Relaxed point defects in Sc2Sn3Br12 (R3c)

Each is one defect in a periodic cell, named by the atoms that it adds and removes. Nearby atoms may have rearranged, and its site needn't be the most stable one. Unless it was free, the lattice is the bulk crystal's, which may come from another functional.

In in place of one Sn atom (Br48InSc8Sn11, charge -1), relaxed in r2SCAN+rVV10:
68
Lattice="0 13.0036 -4.6326 -11.2614 6.5018 4.6326 11.2614 6.5018 4.6326" pbc="T T T"
Sc -0.003 13.008 -4.473
Br 1.081 11.158 -2.898
Br -2.136 12.996 -2.889
Br 1.063 14.845 -2.895
Sn -1.119 10.371 -1.063
Sn 2.835 13.324 -0.984
Sn -1.696 15.26 -1.017
Br -0.098 7.89 -0.11
Br -4.369 15.663 -0.125
Sc 5.615 9.772 0.02
Br 4.53 15.428 -0.025
Sc -0.039 19.451 -0.027
Br -5.84 12.351 0.47
Br 3.544 8.378 0.646
Br 2.312 18.432 0.578
Br 1.018 11.171 0.844
Br -2.091 13.078 0.875
Br 1.124 14.819 0.861
Br -3.267 3.42 1.127
Br -3.269 9.608 1.202
Br 4.612 11.929 1.213
Br 9.927 14.973 1.163
Br -1.336 17.527 1.211
Br -6.65 20.652 1.183
Sn 7.081 13.83 1.428
Sn -2.892 6.422 1.463
Sn -4.265 18.796 1.533
Br -8.954 14.125 1.71
Br 5.376 20.165 1.717
Br 3.483 4.734 1.89
Br -6.882 9.139 2.202
Br 0.112 20.909 2.213
Sc 5.653 3.347 2.315
Br -0.291 5.18 2.336
Br 6.797 8.937 2.259
Br 6.93 16.688 2.337
Br -6.615 17.155 2.364
Sc 0.038 13.017 2.48
Br -5.393 5.811 2.845
Br 8.881 11.95 2.863
Br -3.528 21.253 2.914
Br 1.298 8.437 3.455
Br -10.057 10.977 3.504
Br -4.49 14.217 3.483
Br 3.263 16.437 3.476
Br 3.278 22.614 3.511
Br 6.715 5.405 3.556
Sn 4.084 7.259 3.62
In -7.03 12.193 3.595
Sn 2.871 19.453 3.757
Br -1.043 11.159 4.028
Br -2.381 7.597 4.074
Br 2.152 12.998 4.054
Br 5.856 13.674 4.063
Br -1.002 14.851 4.059
Br -3.479 17.801 4.113
Br 4.336 10.17 4.618
Sc 5.668 16.278 4.596
Br 0.261 18.189 4.616
Br -4.505 10.625 4.759
Sn -2.918 13.267 5.822
Sn 1.134 10.423 5.924
Sn 1.651 15.292 5.979
Sc 5.579 9.737 6.862
Sc 0.005 19.437 6.894
Br -0.981 11.134 7.81
Br 2.12 13.063 7.825
Br -1.103 14.749 7.796

In in place of one Sn atom (Br48InSc8Sn11, charge +1), relaxed in r2SCAN+rVV10:
68
Lattice="0 13.0036 -4.6326 -11.2614 6.5018 4.6326 11.2614 6.5018 4.6326" pbc="T T T"
Sc -0.176 13.113 -4.413
Br 1 11.283 -2.876
Br -2.403 12.981 -2.941
Br 0.42 14.977 -2.429
Sn -1.201 10.391 -1.248
In -1.97 15.141 -1.199
Sn 2.817 13.055 -0.565
Br -0.044 8.055 -0.233
Br -4.426 15.564 -0.133
Sc -5.599 9.761 0.043
Br 4.647 15.371 -0.015
Br 2.377 18.332 0.44
Br 3.598 8.192 0.511
Br -5.836 12.335 0.542
Br -1.239 17.09 0.584
Br -1.851 13.223 0.697
Br 1.104 11.183 0.907
Br 9.954 15.061 1.069
Br 1.448 14.742 1.178
Br -6.631 20.627 1.217
Br -3.146 3.435 1.321
Br -3.258 9.615 1.251
Br 4.615 11.805 1.265
Sn -4.442 18.839 1.436
Sn -2.868 6.588 1.467
Sn 7.058 13.904 1.461
Br 3.499 4.618 1.72
Br -8.884 14.123 1.694
Br 5.325 20.16 1.747
Br -0.188 5.456 2.025
Br 0.071 20.743 2.095
Br 6.823 8.947 2.17
Br -6.878 9.21 2.323
Br -6.694 17.135 2.335
Sc -5.553 22.768 2.337
Br 6.926 16.67 2.394
Sc 0.157 12.997 2.613
Br -5.446 5.827 2.84
Br -3.459 21.26 2.816
Br 8.922 12.016 2.879
Br 1.364 8.462 3.43
Br -4.496 14.101 3.402
Br 6.673 5.385 3.549
Br -9.954 11.095 3.519
Br 3.195 22.712 3.458
Br -9.18 6.901 3.601
Br 3.271 16.465 3.576
Sn 4.23 7.208 3.751
Sn -6.908 12.166 3.787
Sn 2.85 19.358 3.809
Br -1.096 11.107 3.967
Br -1.033 14.866 4.042
Br -3.484 17.745 3.985
Br -2.352 7.519 4.078
Br 5.784 13.684 4.062
Sc 0.05 6.364 4.41
Br 2.103 12.911 4.374
Sc -5.586 16.218 4.535
Br 4.454 10.147 4.577
Br 0.226 18.195 4.618
Br -4.553 10.669 4.701
Sn 1.094 10.242 5.771
Sn -2.77 13.325 5.83
Sn 1.59 15.367 6.235
Sc 5.49 9.779 6.899
Sc 0.006 19.532 6.85
Br -0.945 11.263 7.781
Br -1.149 14.905 7.814

In in place of one Sn atom (Br48InSc8Sn11, atomic moments summing to 0.8 μB), relaxed in r2SCAN+rVV10:
68
Lattice="0 13.0036 -4.6326 -11.2614 6.5018 4.6326 11.2614 6.5018 4.6326" pbc="T T T"
Sc -0.045 13.06 -4.41
Br -2.232 12.953 -2.973
Br 1.062 11.178 -2.89
Br 0.826 14.845 -2.623
Sn -1.211 10.42 -1.244
In -1.779 15.284 -1.109
Sn 2.747 13.13 -0.672
Br -0.098 7.994 -0.174
Br -4.438 15.688 -0.112
Sc -5.594 9.797 0.017
Br 4.598 15.391 -0.029
Br 3.574 8.208 0.527
Br -5.833 12.37 0.524
Br 2.366 18.372 0.464
Br -1.961 13.149 0.804
Br 1.093 11.191 0.876
Br -1.247 17.359 0.998
Br 1.316 14.786 1.083
Br 9.953 15.052 1.097
Br -3.295 3.434 1.162
Br -3.274 9.617 1.215
Br 4.619 11.825 1.248
Br -6.643 20.615 1.199
Sn -2.881 6.468 1.444
Sn 7.019 13.891 1.447
Sn -4.396 18.774 1.43
Br 3.499 4.633 1.725
Br -8.886 14.108 1.726
Br 5.374 20.169 1.746
Br 0.094 20.835 2.14
Br -0.276 5.269 2.183
Br 6.82 8.939 2.203
Br -6.892 9.251 2.285
Sc -5.563 22.748 2.32
Br 6.935 16.7 2.368
Br -6.68 17.135 2.364
Sc 0.067 12.993 2.546
Br -5.455 5.861 2.803
Br 8.901 11.998 2.848
Br -3.472 21.244 2.825
Br -9.117 6.747 3.4
Br 1.317 8.434 3.402
Br -4.521 14.097 3.438
Br 6.679 5.358 3.538
Br -9.97 11.085 3.534
Br 3.275 16.483 3.53
Br 3.196 22.689 3.472
Sn 4.178 7.252 3.768
Sn -6.926 12.166 3.795
Sn 2.846 19.381 3.802
Br -1.089 11.114 3.988
Br 5.769 13.706 4.042
Br -3.49 17.734 4.008
Br -2.382 7.547 4.051
Br -1.049 14.857 4.079
Br 2.095 12.975 4.258
Sc -0.009 6.397 4.511
Br 4.346 10.144 4.601
Sc -5.599 16.223 4.575
Br 0.231 18.212 4.632
Br -4.562 10.653 4.689
Sn 1.17 10.299 5.797
Sn -2.761 13.29 5.88
Sn 1.569 15.312 6.18
Sc 5.531 9.786 6.912
Sc 0 19.525 6.886
Br -0.911 11.224 7.755
Br -1.089 14.865 7.827
